Relaxed point defects in SbP3Ga4 (I-42m)

Each is one defect in a periodic cell, named by the atoms that it adds and removes. Nearby atoms may have rearranged, and its site needn't be the most stable one. Unless it was free, the lattice is the bulk crystal's, which may come from another functional.

One interstitial Sb atom (Ga24P18Sb7, charge +3), relaxed in r2SCAN+rVV10:
49
Lattice="2.8015 -8.4045 -5.5877 2.8015 8.4045 -5.5877 8.4045 -2.8015 5.5877" pbc="T T T"
P 5.595 -2.791 -8.374
Ga 6.969 -1.284 -7.088
Ga 4.382 1.295 -7.097
Ga 4.271 -4.306 -7.025
Sb 2.801 -8.252 -5.581
P 5.615 -5.576 -5.59
Sb 8.392 -2.847 -5.611
P 5.624 -0.031 -5.649
Sb 2.817 2.694 -5.59
Sb 2.822 5.621 -5.578
P 5.602 5.601 -5.564
Ga 4.352 -1.309 -4.167
Ga 9.871 -1.303 -4.191
Ga 6.907 1.259 -4.189
Ga 4.383 -6.857 -4.072
Ga 6.892 -4.293 -4.092
Ga 12.33 -4.075 -3.95
Ga 4.487 4.076 -3.941
P 8.287 -0.143 -2.904
P 2.942 0.154 -2.917
P 5.636 -8.369 -2.778
P 2.824 -5.598 -2.803
P 8.407 -5.572 -2.788
P 5.574 -2.799 -2.796
P 8.394 5.613 -2.774
P 11.072 -2.663 -2.677
P 5.76 2.668 -2.672
Ga 1.695 -1.256 -1.623
Ga 9.549 1.297 -1.649
Ga 9.633 -9.642 -1.503
Ga 7.122 -7.06 -1.458
Ga 4.1 -4.107 -1.482
Ga 9.647 -4.098 -1.414
Ga 7.041 -1.548 -1.44
Ga 4.141 1.511 -1.386
Ga 7.169 4.123 -1.438
P 8.391 -8.373 0.015
Sb 5.602 -5.587 0.007
Sb 11.198 -5.573 0.003
P 8.368 -2.796 0.032
Sb 5.612 -0.019 0.04
P 8.443 2.802 0.033
Ga 9.745 -7.121 1.46
Ga 7.063 -4.072 1.49
Ga 4.096 -1.475 1.525
Ga 9.621 -1.482 1.497
Ga 7.094 1.503 1.516
P 8.436 -5.578 2.786
P 8.392 0.02 2.821

One interstitial Sb atom (Ga24P18Sb7, charge -1), loosely relaxed in r2SCAN+rVV10:
49
Lattice="2.8015 -8.4045 -5.5877 2.8015 8.4045 -5.5877 8.4045 -2.8015 5.5877" pbc="T T T"
P 5.772 -2.638 -8.305
Ga 4.332 1.374 -7.066
Ga 7.043 -1.148 -7.044
Ga 4.598 -4.027 -6.762
Sb 8.434 -2.764 -5.605
P 5.629 0.042 -5.617
Sb 2.888 -8.415 -5.535
P 5.72 -5.581 -5.522
Sb 2.834 -2.707 -5.512
Ga 9.716 -6.463 -4.341
Ga 4.349 -6.832 -4.107
Ga 12.567 -4.312 -4.116
Ga 6.887 -4.176 -4.067
Ga 9.955 -1.28 -4.14
Ga 4.358 -1.225 -4.084
Ga 6.902 1.318 -4.131
Ga 4.274 4.322 -4.118
P 5.527 2.764 -2.85
P 5.698 -8.308 -2.818
P 2.852 -5.556 -2.8
P 8.343 -5.471 -2.81
P 11.286 -2.773 -2.837
P 5.605 -2.728 -2.771
P 8.424 0.007 -2.836
P 8.284 5.546 -2.831
P 2.873 -0.04 -2.73
Ga 9.813 -4.137 -1.596
Ga 6.982 4.115 -1.621
Ga 7.18 -7.051 -1.481
Ga 4.14 -4.072 -1.452
Ga 1.519 -1.525 -1.465
Ga 7.182 -1.488 -1.473
Ga 4.129 1.487 -1.452
Ga 9.688 1.518 -1.482
Ga 9.598 -9.923 -1.348
P 8.458 -2.958 -0.17
P 8.406 3.003 -0.199
P 8.46 -8.378 -0.019
Sb 5.633 -5.603 0.001
P 2.816 -2.798 0.011
Sb 5.701 0.037 0.009
Sb 11.146 -0.029 0.032
Ga 9.789 -1.865 1.395
Ga 4.13 -1.441 1.439
Ga 9.748 -7.076 1.475
Ga 7.114 -4.063 1.462
P 7.765 -1.091 2.23
Sb 9.02 0.982 2.292
P 8.419 -5.596 2.779

One interstitial Sb atom (Ga24P18Sb7, charge -3), loosely relaxed in r2SCAN+rVV10:
49
Lattice="2.8015 -8.4045 -5.5877 2.8015 8.4045 -5.5877 8.4045 -2.8015 5.5877" pbc="T T T"
P 5.732 -2.637 -8.489
P 5.575 2.771 -8.429
Ga 4.196 -4.024 -7.4
Ga 6.993 -1.245 -7.092
Ga 4.289 1.28 -7.119
P 5.504 5.583 -5.655
P 5.555 -5.388 -5.565
Sb 8.351 -2.842 -5.56
P 5.573 -0.06 -5.639
Sb 8.326 2.784 -5.588
P 11.026 -0.02 -5.504
Ga 4.318 -6.817 -4.215
Ga 12.547 -4.209 -4.242
Ga 4.443 -1.543 -4.162
Ga 4.252 4.281 -4.16
Ga 6.797 1.266 -4.119
Ga 6.929 -4.38 -4.022
Ga 9.778 -1.321 -4.028
Ga 10.61 -6.298 -3.421
P 5.61 -8.352 -2.859
P 2.976 -0.314 -2.891
P 11.165 -2.821 -2.801
P 8.248 -0.049 -2.754
P 5.383 2.681 -2.826
P 11.104 2.768 -2.845
P 8.072 5.427 -2.824
P 8.428 -5.55 -2.73
P 5.667 -2.915 -2.739
P 1.258 2.144 -2.29
Ga 1.426 -1.537 -1.568
Ga 3.683 1.535 -1.574
Ga 7.093 -7.066 -1.495
Ga 4.037 -4.116 -1.495
Ga 9.577 1.501 -1.519
Ga 6.881 3.928 -1.491
Ga 9.227 -9.877 -1.426
Ga 9.598 -4.031 -1.386
Ga 6.886 -1.413 -1.326
Sb 11.186 0.006 -0.123
P 8.368 2.83 -0.064
Sb 11.142 -5.629 -0.008
Sb 5.439 0.293 0.013
P 8.314 -2.73 0.054
Ga 10.028 -1.768 1.327
Ga 4.047 -1.455 1.323
Ga 9.647 -7.134 1.458
Ga 6.985 -4.066 1.494
Sb 7.378 -0.392 2.056
Sb 8.383 -2.658 5.409

One interstitial Sb atom (Ga24P18Sb7, charge +2, atomic moments summing to 0.5 μB), loosely relaxed in r2SCAN+rVV10:
49
Lattice="2.8015 -8.4045 -5.5877 2.8015 8.4045 -5.5877 8.4045 -2.8015 5.5877" pbc="T T T"
P 5.458 -2.734 -8.357
Ga 7.07 -1.377 -7.283
Ga 4.15 1.261 -7.346
Ga 4.28 -4.342 -7.038
Sb 8.365 -2.895 -5.671
P 5.605 -5.635 -5.624
P 11.216 -0.06 -5.629
Sb 5.613 -0.122 -5.503
P 5.261 2.367 -5.028
Ga 4.304 -6.942 -4.18
Ga 12.431 -4.318 -4.196
Ga 9.888 -1.377 -4.243
Ga 6.882 -4.36 -4.122
Ga 4.148 4.552 -4.097
Ga 4.151 -1.513 -3.897
Ga 7.322 1.194 -3.878
P 5.682 -8.404 -2.908
P 2.813 -5.641 -2.851
P 11.081 -2.9 -2.914
P 8.417 -5.635 -2.823
P 5.547 2.764 -2.844
P 5.606 -2.931 -2.714
P 2.747 -0.053 -2.735
P 8.615 -0.196 -2.632
Ga 9.731 -9.736 -1.498
Ga 7.159 -7.165 -1.519
Ga 9.682 -4.153 -1.469
Ga 4.073 1.433 -1.473
Ga 9.775 1.533 -1.481
Ga 7.158 4.105 -1.539
Ga 4.083 -4.241 -1.387
Ga 7.107 -1.608 -1.43
Ga 1.472 -1.541 -1.435
Sb 5.649 -0.02 -0.059
P 8.383 2.737 -0.067
Sb 5.721 -5.672 0.015
Sb 11.173 -5.659 -0.005
P 8.428 -2.861 0.017
P 2.816 -2.81 -0.004
Sb 11.168 -0.06 0.047
Sb 11.181 5.564 -0.009
Ga 9.686 -7.161 1.435
Ga 4.172 -1.519 1.406
Ga 7.153 -4.135 1.486
Ga 9.674 -1.58 1.524
Ga 7.106 1.465 1.451
P 5.643 -2.817 2.746
P 8.446 -5.647 2.781
P 8.412 -0.016 2.776

One interstitial Sb atom (Ga24P18Sb7, charge -2, atomic moments summing to 0.5 μB), loosely relaxed in r2SCAN+rVV10:
49
Lattice="2.8015 -8.4045 -5.5877 2.8015 8.4045 -5.5877 8.4045 -2.8015 5.5877" pbc="T T T"
P 5.663 -2.665 -8.487
P 5.567 2.784 -8.431
Ga 4.383 -4.146 -7.214
Ga 6.943 -1.24 -7.106
Ga 4.281 1.287 -7.126
Sb 8.335 -2.811 -5.58
P 5.557 -0.051 -5.642
Sb 8.315 2.795 -5.589
P 5.497 5.592 -5.644
P 5.635 -5.452 -5.526
P 11.014 -0.017 -5.508
Ga 12.541 -4.176 -4.251
Ga 4.303 -6.819 -4.2
Ga 4.435 -1.559 -4.196
Ga 4.239 4.286 -4.163
Ga 6.792 1.27 -4.127
Ga 6.935 -4.315 -4.012
Ga 9.765 -1.312 -4.031
Ga 10.412 -6.288 -3.568
P 5.587 -8.36 -2.866
P 2.984 -0.341 -2.895
P 11.152 -2.812 -2.808
P 8.24 -0.037 -2.757
P 5.396 2.696 -2.834
P 11.111 2.764 -2.846
P 8.093 5.446 -2.834
P 8.372 -5.517 -2.698
P 5.65 -2.888 -2.728
P 1.293 2.105 -2.267
Ga 1.422 -1.54 -1.563
Ga 3.749 1.497 -1.585
Ga 7.057 -7.081 -1.486
Ga 4.025 -4.107 -1.49
Ga 9.579 1.491 -1.516
Ga 6.874 3.97 -1.508
Ga 9.226 -9.867 -1.412
Ga 9.614 -4.028 -1.384
Ga 6.909 -1.412 -1.322
Sb 11.154 -5.665 -0.076
Sb 11.187 0.007 -0.123
P 8.372 2.877 -0.085
Sb 5.456 0.271 0.035
P 8.334 -2.735 0.064
Ga 10.065 -1.775 1.328
Ga 4.039 -1.457 1.336
Ga 9.647 -7.136 1.438
Ga 6.996 -4.08 1.488
Sb 7.445 -0.388 2.083
Sb 8.393 -2.648 5.406

One interstitial Ga atom (Ga25P18Sb6, charge +3), loosely relaxed in r2SCAN+rVV10:
49
Lattice="2.8015 -8.4045 -5.5877 2.8015 8.4045 -5.5877 8.4045 -2.8015 5.5877" pbc="T T T"
P 5.604 -2.824 -8.362
P 8.393 0.019 -8.371
Ga 4.396 1.236 -7.173
Ga 6.936 -1.206 -6.99
Ga 4.324 -4.306 -6.868
Sb 8.359 -2.805 -5.566
P 5.562 0.027 -5.567
P 11.171 0.031 -5.57
Sb 2.821 2.76 -5.622
Sb 8.385 2.822 -5.578
P 5.648 -5.625 -5.518
Sb 2.784 -2.773 -5.54
Ga 12.473 -4.114 -4.167
Ga 4.302 -6.883 -4.082
Ga 6.894 -4.294 -4.056
Ga 4.319 -1.311 -4.086
Ga 9.86 -1.265 -4.134
Ga 6.901 1.318 -4.125
Ga 4.384 4.295 -4.115
P 2.802 -5.567 -2.791
P 5.609 -2.79 -2.766
P 11.145 -2.755 -2.783
P 2.841 -0.022 -2.758
P 8.362 -0.007 -2.8
P 5.589 2.77 -2.779
P 8.382 -5.569 -2.719
Ga 9.666 1.529 -1.575
Ga 7.009 4.195 -1.557
Ga 4.108 -4.079 -1.45
Ga 1.505 -1.51 -1.476
Ga 7.113 -1.509 -1.455
Ga 9.592 -9.725 -1.407
Ga 7.069 -7.085 -1.442
Ga 9.711 -4.092 -1.43
Ga 4.102 1.493 -1.429
P 2.796 -2.781 -0.004
P 8.396 -2.806 0.009
Sb 5.59 -0.043 -0.003
Sb 0.052 0.059 -0.043
P 8.347 2.855 -0.019
Ga 9.717 1.471 1.415
Ga 9.686 -7.101 1.483
Ga 7.1 -4.106 1.463
Ga 9.732 -1.615 1.502
Ga 4.068 -1.495 1.493
Ga 6.928 1.542 1.473
P 8.408 -5.582 2.79
P 5.602 -2.788 2.771
P 8.46 -0.025 2.843

One interstitial Ga atom (Ga25P18Sb6, charge +1), relaxed in r2SCAN+rVV10:
49
Lattice="2.8015 -8.4045 -5.5877 2.8015 8.4045 -5.5877 8.4045 -2.8015 5.5877" pbc="T T T"
P 5.623 -2.796 -8.384
P 5.604 2.784 -8.395
Ga 4.302 -4.284 -7.091
Ga 6.927 -1.307 -7.05
Ga 4.335 1.255 -7.087
P 5.564 -5.62 -5.625
Sb 8.414 -2.82 -5.581
P 5.626 -0.013 -5.587
Sb 2.888 2.777 -5.589
Sb 8.391 2.814 -5.556
P 5.61 5.577 -5.57
Ga 6.851 -4.315 -4.169
Ga 4.291 -1.329 -4.178
Ga 4.298 -6.922 -4.126
Ga 12.513 -4.317 -4.115
Ga 9.915 -1.306 -4.128
Ga 6.898 1.305 -4.098
Ga 4.322 4.308 -4.081
Ga 9.755 -6.775 -4.006
P 5.502 -2.88 -2.886
P 5.604 -8.406 -2.793
P 11.203 -2.813 -2.806
P 8.425 0.006 -2.785
P 5.614 2.801 -2.773
P 8.419 5.602 -2.775
P 8.278 -5.512 -2.719
P 2.914 -0.075 -2.724
Ga 6.956 -1.585 -1.595
Ga 9.877 1.613 -1.574
Ga 9.712 -9.699 -1.46
Ga 4.072 -4.137 -1.462
Ga 9.673 -4.048 -1.469
Ga 4.114 1.535 -1.462
Ga 7.124 4.094 -1.459
Ga 7.06 -7.106 -1.43
Ga 1.544 -1.506 -1.433
Sb 11.185 -5.595 -0.071
P 8.403 -8.398 -0.008
P 8.391 -2.727 -0.01
Sb 5.539 0.008 0.021
Ga 8.41 0.017 0.01
P 8.42 2.765 -0.001
Ga 9.747 -7.114 1.427
Ga 7.106 -4.051 1.449
Ga 4.092 -1.534 1.509
Ga 9.842 -1.609 1.584
P 8.519 -5.514 2.696
P 8.394 0.01 2.769
Sb 8.407 -2.818 5.575

Ga in place of one P atom (Ga25P17Sb6, charge -1, atomic moments summing to 0.6 μB), loosely relaxed in r2SCAN+rVV10:
48
Lattice="2.8015 -8.4045 -5.5877 2.8015 8.4045 -5.5877 8.4045 -2.8015 5.5877" pbc="T T T"
P 5.596 -2.805 -8.391
Ga 4.313 -4.307 -7.054
Ga 6.889 -1.29 -7.071
Ga 4.28 1.283 -7.102
P 5.659 -5.622 -5.644
Sb 2.803 -2.834 -5.556
Sb 8.394 -2.802 -5.598
P 5.578 -0.019 -5.587
P 11.157 0.003 -5.604
Ga 4.338 -6.863 -4.161
Ga 6.918 1.286 -4.155
Ga 6.893 -4.305 -4.121
Ga 12.501 -4.288 -4.122
Ga 4.326 -1.323 -4.102
Ga 9.899 -1.316 -4.117
Ga 4.3 4.299 -4.136
P 5.589 -8.41 -2.816
Ga 2.849 -5.61 -2.778
P 8.385 -5.63 -2.795
P 11.153 -2.852 -2.775
P 5.653 -2.786 -2.759
P 2.822 -0.008 -2.784
P 8.429 0.014 -2.793
P 5.639 2.801 -2.829
P 11.199 2.816 -2.774
P 8.408 5.608 -2.78
Ga 7.047 -7.105 -1.488
Ga 9.675 -4.141 -1.462
Ga 4.062 -4.023 -1.489
Ga 1.506 -1.497 -1.454
Ga 7.144 -1.484 -1.466
Ga 4.157 1.506 -1.507
Ga 7.106 4.103 -1.471
Ga 9.693 -9.705 -1.448
Ga 9.724 1.503 -1.448
Sb 5.585 -5.573 -0.022
P 8.413 -2.812 0.019
Sb 0.013 0.007 -0.003
Sb 5.607 -0.013 0.002
Sb 11.196 -0.037 0.014
P 8.4 2.801 0.002
P 2.811 -2.757 0.05
Ga 9.629 -7.107 1.464
Ga 7.088 -4.105 1.473
Ga 4.101 -1.49 1.509
Ga 9.701 -1.502 1.503
Ga 7.101 1.493 1.467
P 8.388 -0.002 2.811

One Sb vacancy (Ga64P48Sb15, charge +3), relaxed in r2SCAN+rVV10:
127
Lattice="0 -11.206 -11.1754 -11.206 0 -11.1754 11.206 0 -11.1754" pbc="T T T"
Ga -1.291 -9.91 -29.361
P 0.002 -11.195 -27.907
Sb 2.802 -8.395 -27.923
Ga -4.297 -9.899 -26.466
Ga -1.3 -6.907 -26.467
Ga 1.306 -9.89 -26.448
P -2.803 -11.193 -25.141
P 2.805 -11.196 -25.139
P 0.001 -8.392 -25.139
Ga -7.063 -9.712 -23.825
Ga -1.498 -9.696 -23.817
Ga 4.095 -9.683 -23.829
Ga -4.092 -7.107 -23.814
Ga 1.512 -7.104 -23.826
Ga -1.487 -4.139 -23.823
Sb -5.57 -11.194 -22.355
Sb 0.001 -11.193 -22.358
Sb 5.575 -11.191 -22.352
P 2.801 -8.398 -22.353
Sb 0.006 -5.619 -22.354
P -2.793 -8.397 -22.349
P 8.415 -8.412 -22.299
P 2.789 -2.779 -22.299
Ga -4.09 -9.688 -20.879
Ga 1.497 -9.7 -20.892
Ga 7.055 -9.709 -20.871
Ga -7.101 -7.091 -20.867
Ga -1.503 -7.099 -20.88
Ga 4.095 -7.099 -20.888
Ga -4.11 -4.096 -20.872
Ga 1.49 -4.139 -20.876
Ga -9.497 -9.49 -20.67
Ga -1.708 -1.697 -20.675
P -2.798 -11.196 -19.566
P 2.802 -11.192 -19.565
P -5.598 -8.393 -19.562
P 0.004 -8.393 -19.566
P -2.797 -5.589 -19.565
P 0.027 -2.782 -19.553
P 8.411 -11.172 -19.549
P 5.592 -8.387 -19.545
P 11.179 -8.405 -19.548
P 2.81 -5.6 -19.547
P 2.798 -0.016 -19.546
Ga -1.3 -9.89 -18.257
Ga -6.881 -9.869 -18.21
Ga 4.293 -9.902 -18.233
Ga -9.881 -6.878 -18.214
Ga -4.307 -6.879 -18.239
Ga 1.295 -6.9 -18.235
Ga 6.899 -6.889 -18.227
Ga -6.896 -4.299 -18.238
Ga -1.321 -4.305 -18.211
Ga 4.308 -4.294 -18.227
Ga -4.32 -1.317 -18.212
Ga 1.288 -1.28 -18.186
P -0.001 -11.198 -16.797
P 5.601 -11.187 -16.762
Sb -2.801 -8.392 -16.791
Sb 2.801 -8.393 -16.764
Sb 8.397 -8.392 -16.764
P -5.601 -5.59 -16.768
P 0.013 -5.592 -16.761
P 5.602 -5.594 -16.755
P 11.193 -5.597 -16.763
Sb 2.811 -2.794 -16.761
Sb -2.799 -2.791 -16.747
Ga -4.31 -9.865 -15.318
Ga 1.286 -9.91 -15.339
Ga -6.895 -6.885 -15.299
Ga -1.328 -6.879 -15.319
Ga 4.296 -6.896 -15.292
Ga -9.879 -4.307 -15.322
Ga -4.306 -4.296 -15.298
Ga 1.3 -4.281 -15.291
Ga 6.904 -4.292 -15.292
Ga -6.891 -1.318 -15.316
Ga -1.305 -1.293 -15.273
Ga 4.295 -1.285 -15.29
P 2.79 -11.175 -13.979
P -5.599 -8.39 -13.97
P 0.023 -8.403 -13.979
P 5.606 -8.391 -13.975
P -8.403 -5.593 -13.97
P -2.797 -5.587 -13.969
P 2.8 -5.591 -13.971
P 8.4 -5.602 -13.974
P -5.598 -2.79 -13.969
P 0.005 -2.79 -13.966
P 5.597 -2.795 -13.974
Ga -1.711 -9.488 -12.852
Ga -9.497 -1.701 -12.85
Ga -4.099 -7.087 -12.663
Ga -7.098 -4.092 -12.663
Ga -1.507 -4.073 -12.652
Ga -4.087 -1.496 -12.65
Ga 1.482 -7.054 -12.641
Ga 4.088 -4.083 -12.64
Ga 1.501 -1.486 -12.64
Ga 7.06 -1.477 -12.644
P 2.789 -8.411 -11.222
Sb -5.6 -5.592 -11.164
Sb -0.006 -5.561 -11.177
Sb 5.599 -5.597 -11.194
P -2.799 -2.787 -11.174
P 2.796 -2.789 -11.174
P 8.418 -2.78 -11.223
Ga -1.486 -7.052 -9.704
Ga -4.092 -4.085 -9.709
Ga 1.502 -4.081 -9.703
Ga -7.055 -1.472 -9.706
Ga -1.493 -1.483 -9.717
Ga 4.09 -1.493 -9.706
P -2.804 -5.588 -8.373
P 2.8 -5.591 -8.389
P -5.595 -2.794 -8.373
P -0.005 -2.791 -8.389
P 5.6 -2.789 -8.389
Ga -1.294 -4.284 -7.06
Ga -4.289 -1.281 -7.062
Ga 1.303 -1.293 -7.083
Sb -2.805 -2.796 -5.589
Sb 2.803 -2.791 -5.613
P -5.597 0 -5.587
Ga -1.286 -1.28 -4.162
P -0.022 -2.787 -2.803
P -2.793 -0.015 -2.802

Sb in place of one Ga atom (Ga63P48Sb17, charge +2), loosely relaxed in r2SCAN+rVV10:
128
Lattice="0 -11.206 -11.1754 -11.206 0 -11.1754 11.206 0 -11.1754" pbc="T T T"
Ga -1.361 -9.967 -29.354
Sb 2.792 -8.41 -27.918
Ga -4.299 -9.918 -26.476
Ga -1.302 -6.907 -26.457
Ga 1.293 -9.909 -26.448
P -0.005 -8.406 -25.137
P 5.595 -8.408 -25.145
P 2.796 -5.608 -25.146
Ga -7.064 -9.749 -23.875
Ga -1.505 -9.71 -23.814
Ga 4.094 -9.704 -23.817
Ga -4.095 -7.111 -23.815
Ga 1.5 -7.107 -23.816
Ga -1.505 -4.108 -23.816
P 2.795 -8.409 -22.351
P 8.379 -8.403 -22.35
Sb -0.007 -5.61 -22.354
Sb 5.597 -5.608 -22.354
P 2.802 -2.825 -22.351
P -2.8 -8.407 -22.348
Sb -9.73 -9.725 -20.893
Ga -4.09 -9.709 -20.88
Ga 1.495 -9.709 -20.884
Ga 7.079 -9.71 -20.882
Ga -1.502 -7.105 -20.878
Ga 4.095 -7.108 -20.889
Ga -4.114 -4.111 -20.878
Ga 1.495 -4.124 -20.882
Ga -7.067 -7.064 -20.834
Ga -1.547 -1.543 -20.832
P -5.59 -8.407 -19.553
P -0.004 -8.408 -19.56
P 5.589 -8.409 -19.558
P -2.809 -5.607 -19.56
P 2.796 -5.613 -19.557
P -0.012 -2.824 -19.558
P 11.098 -8.344 -19.463
P 8.388 -5.587 -19.541
P 5.615 -2.814 -19.542
P 2.861 -0.1 -19.467
Ga -6.863 -9.865 -18.186
Ga -1.3 -9.905 -18.234
Ga 4.295 -9.915 -18.233
Ga -9.871 -6.861 -18.185
Ga -4.299 -6.895 -18.219
Ga 1.289 -6.909 -18.234
Ga 6.881 -6.907 -18.24
Ga -6.899 -4.298 -18.219
Ga -1.318 -4.32 -18.223
Ga 4.297 -4.319 -18.239
Ga 1.238 -1.356 -18.182
Ga -4.323 -1.317 -18.224
Sb -2.805 -8.41 -16.767
Sb 2.8 -8.404 -16.773
Sb 8.389 -8.385 -16.757
P -5.608 -5.607 -16.758
P -0.003 -5.605 -16.765
P 5.599 -5.604 -16.763
P 11.192 -5.594 -16.752
Sb -2.809 -2.807 -16.763
Sb 2.816 -2.812 -16.758
Sb 8.398 -2.807 -16.758
P 5.609 -0.011 -16.754
P -0.012 -0.011 -16.737
Ga -4.306 -9.896 -15.294
Ga 1.297 -9.906 -15.316
Ga -6.905 -6.902 -15.288
Ga -1.316 -6.897 -15.309
Ga 4.295 -6.908 -15.306
Ga -9.898 -4.303 -15.294
Ga -4.306 -4.304 -15.294
Ga 1.286 -4.295 -15.301
Ga 6.898 -4.303 -15.294
Ga -6.897 -1.315 -15.309
Ga -1.32 -1.319 -15.275
Ga 4.296 -1.299 -15.283
P -0.007 -8.405 -13.991
P 5.614 -8.397 -13.985
P -2.806 -5.606 -13.973
P 2.804 -5.592 -13.984
P 8.399 -5.603 -13.968
P -5.605 -2.803 -13.972
P -0.004 -2.807 -13.963
P 5.6 -2.804 -13.968
P 11.198 -2.803 -13.974
P -2.808 -0.002 -13.965
P 2.796 -0.004 -13.963
P 8.399 -0.007 -13.974
Ga -1.555 -9.645 -12.692
Ga -4.117 -7.097 -12.657
Ga 1.458 -7.065 -12.696
Ga -7.098 -4.115 -12.658
Ga -1.514 -4.102 -12.65
Ga -9.646 -1.551 -12.692
Ga -4.101 -1.512 -12.65
Ga 4.092 -4.094 -12.642
Ga 1.494 -1.503 -12.638
Ga 7.094 -1.501 -12.639
P 2.881 -8.329 -11.252
Sb 11.084 -0.119 -11.312
Sb -0.004 -5.593 -11.175
Sb 5.603 -5.6 -11.191
P -2.802 -2.802 -11.177
P 2.796 -2.8 -11.172
P 8.394 -2.809 -11.176
Sb -5.59 -0.002 -11.176
Sb -0.003 0 -11.177
Sb 5.592 -0.004 -11.177
Ga -1.56 -7.056 -9.742
Ga -4.106 -4.103 -9.724
Ga 1.493 -4.089 -9.705
Ga -7.058 -1.554 -9.745
Ga -1.501 -1.498 -9.713
Ga 4.097 -1.501 -9.704
P 2.795 -5.588 -8.377
P -0.006 -2.798 -8.381
P 5.594 -2.808 -8.384
P -2.8 -0.002 -8.381
P 2.797 -0.002 -8.384
P 8.379 -0.009 -8.381
Ga -1.301 -4.291 -7.052
Ga -4.293 -1.298 -7.053
Ga 1.298 -1.298 -7.06
Sb 2.795 -2.802 -5.593
P -0.005 -0.004 -5.593
P 5.6 -0.001 -5.59
Ga -1.303 -1.301 -4.13
P 2.799 -0.006 -2.818

Ga in place of one Sb atom (Ga65P48Sb15, charge -2), relaxed in r2SCAN+rVV10:
128
Lattice="0 -11.206 -11.1754 -11.206 0 -11.1754 11.206 0 -11.1754" pbc="T T T"
Ga -0.001 -11.202 -33.51
Ga -1.296 -9.908 -29.45
P 0 -11.204 -27.955
Sb -2.79 -8.413 -27.955
Ga -4.3 -9.897 -26.478
Ga 1.303 -9.902 -26.487
Ga -1.307 -6.904 -26.478
P 0.003 -8.403 -25.15
P 2.801 -11.203 -25.149
P 8.415 -11.192 -25.117
P 0.011 -2.79 -25.118
Ga -7.126 -9.692 -23.825
Ga -1.504 -9.7 -23.825
Ga 4.108 -9.707 -23.814
Ga -4.105 -7.099 -23.823
Ga 1.497 -7.098 -23.813
Ga -1.511 -4.079 -23.824
Sb -5.619 -11.201 -22.353
Sb 0 -11.205 -22.354
P -2.803 -8.402 -22.35
Sb -0.003 -5.586 -22.352
P -8.412 -8.411 -22.337
P 2.802 -8.403 -22.348
Sb -5.602 -5.602 -22.343
P -2.793 -2.792 -22.337
Ga -9.823 -9.821 -21.02
Ga -1.381 -1.383 -21.02
Ga -4.11 -9.707 -20.884
Ga 1.5 -9.704 -20.876
Ga 7.13 -9.703 -20.881
Ga -7.113 -7.112 -20.89
Ga -1.497 -7.095 -20.885
Ga 4.11 -7.095 -20.883
Ga -4.093 -4.09 -20.89
Ga 1.501 -4.075 -20.88
P -8.415 -11.182 -19.581
P -2.801 -11.202 -19.552
P -11.185 -8.413 -19.581
P -5.604 -8.403 -19.551
P -0.003 -8.403 -19.551
P 5.607 -8.406 -19.564
P -8.404 -5.602 -19.553
P -2.801 -5.6 -19.553
P 2.799 -5.599 -19.564
P -5.602 -2.799 -19.552
P -0.021 -2.79 -19.579
P -2.789 -0.02 -19.582
Ga 1.297 -1.294 -18.273
Ga -6.912 -9.928 -18.245
Ga -1.298 -9.906 -18.213
Ga 4.31 -9.9 -18.229
Ga -9.93 -6.91 -18.246
Ga -4.3 -6.904 -18.224
Ga 1.304 -6.895 -18.229
Ga 6.906 -6.903 -18.236
Ga -6.906 -4.299 -18.224
Ga -1.277 -4.293 -18.245
Ga 4.301 -4.299 -18.236
Ga -4.294 -1.273 -18.247
P -5.602 -11.201 -16.759
Sb -8.401 -8.399 -16.78
Sb 2.795 -8.411 -16.763
P -11.202 -5.6 -16.76
P -5.603 -5.601 -16.753
P -0.004 -5.602 -16.76
P 5.604 -5.601 -16.769
Sb -2.806 -2.803 -16.78
Sb 2.791 -2.789 -16.779
P -5.603 -0.002 -16.76
P 0.001 -11.204 -16.739
Sb -2.802 -8.402 -16.747
Sb -8.404 -2.8 -16.746
Ga -4.287 -9.926 -15.275
Ga 1.307 -9.898 -15.258
Ga -6.911 -6.908 -15.288
Ga -1.278 -6.916 -15.275
Ga 4.3 -6.905 -15.301
Ga -9.928 -4.285 -15.275
Ga -4.296 -4.293 -15.287
Ga 1.308 -4.299 -15.302
Ga 6.907 -4.298 -15.301
Ga -6.919 -1.275 -15.275
Ga -1.303 -1.301 -15.312
Ga 4.301 -1.306 -15.302
P -5.598 -8.405 -13.967
P 5.604 -8.402 -13.972
P -8.409 -5.597 -13.966
P -2.798 -5.605 -13.966
P 2.803 -5.6 -13.972
P 8.404 -5.603 -13.971
P -5.608 -2.795 -13.966
P -0.002 -2.799 -13.975
P 5.604 -2.8 -13.972
P -2.802 -0.001 -13.974
P -0.01 -8.411 -13.943
P -8.415 -0.01 -13.941
Ga -4.083 -7.121 -12.626
Ga 1.513 -7.123 -12.649
Ga -7.126 -4.079 -12.626
Ga -1.497 -4.104 -12.638
Ga 4.106 -4.104 -12.648
Ga -4.107 -1.495 -12.637
Ga 1.504 -1.503 -12.649
Ga 7.127 -1.509 -12.649
Ga -1.369 -9.833 -12.51
Ga -9.839 -1.368 -12.508
P -2.78 -8.423 -11.19
Sb -5.604 -5.6 -11.193
Sb 0.004 -5.617 -11.178
P -8.427 -2.778 -11.188
P -2.802 -2.801 -11.172
P 2.804 -2.802 -11.175
Sb 5.62 -0.001 -11.178
Ga -1.5 -7.127 -9.706
Ga -4.11 -4.108 -9.707
Ga 1.497 -4.107 -9.709
Ga -7.13 -1.499 -9.705
Ga -1.5 -1.499 -9.701
Ga 4.11 -1.495 -9.71
P -2.797 -5.604 -8.389
P -5.606 -2.796 -8.388
P 0.003 -2.799 -8.375
P 2.802 -0.001 -8.377
Ga -1.304 -4.307 -7.053
Ga -4.309 -1.302 -7.053
Ga 1.299 -1.296 -7.038
Sb -2.793 -2.792 -5.588
Ga -1.306 -1.304 -4.082
